Computed properties of YCuOS (Pmm2)

The formula and the starting structure were drawn at random, so another structure may well be more stable.

ABINIT relaxed the cell in PBEsol, with PseudoDojo v0.4.1 norm-conserving pseudopotentials, a 48 Ha cutoff and 0.02 eV Gaussian smearing. That geometry also served for r2SCAN (VASP). A copy was also relaxed with AM05+U (VASP; U = 4 eV on Cu d) and the machine-learned potential MACE-MPA-0.

Computing times, on virtual CPUs of a shared server
Method | k-points | One run
PBEsol (ABINIT) | 7×7×7 | 2.2 min on 8 CPUs
AM05+U (VASP) | 7×7×7 | not given
r2SCAN (VASP) | 7×7×7 | not given
MACE-MPA-0 | n/a | under 1 s on 1 CPU
One run is the wall time to compute the 4-atom cell from scratch, at fixed geometry with those k-points, plus any analysis of its bands, orbitals and charges, which differs between methods.

The formation energy's elemental references include the S8 molecule.

data_YCuOS
_symmetry_space_group_name_H-M 'Pmm2'
_symmetry_Int_Tables_number 25
_cell_length_a 3.818
_cell_length_b 4.229
_cell_length_c 4.114
_cell_angle_alpha 90
_cell_angle_beta 90
_cell_angle_gamma 90
loop_
_atom_site_label
_atom_site_fract_x
_atom_site_fract_y
_atom_site_fract_z
O1 0.5 0 0.3942
S1 0 0.5 0.8239
Cu1 0 0 0.5916
Y1 0.5 0.5 0.2976

Cu has 2 O at 2.07 and 2 S at 2.32 Å.

At 0 K, MACE-MPA-0 finds no imaginary vibration in a supercell of 32 atoms.

Band gap (eV): PBEsol gives 0.00, AM05+U gives 0.11, r2SCAN gives 0.18
Formation energy (eV/atom): PBEsol gives −1.772, MACE-MPA-0 gives −1.791
Volume per atom (Å³): PBEsol gives 16.61, AM05+U gives 16.72, MACE-MPA-0 gives 17.23
Bulk modulus (GPa): MACE-MPA-0 gives 92

It has no band gap in PBEsol.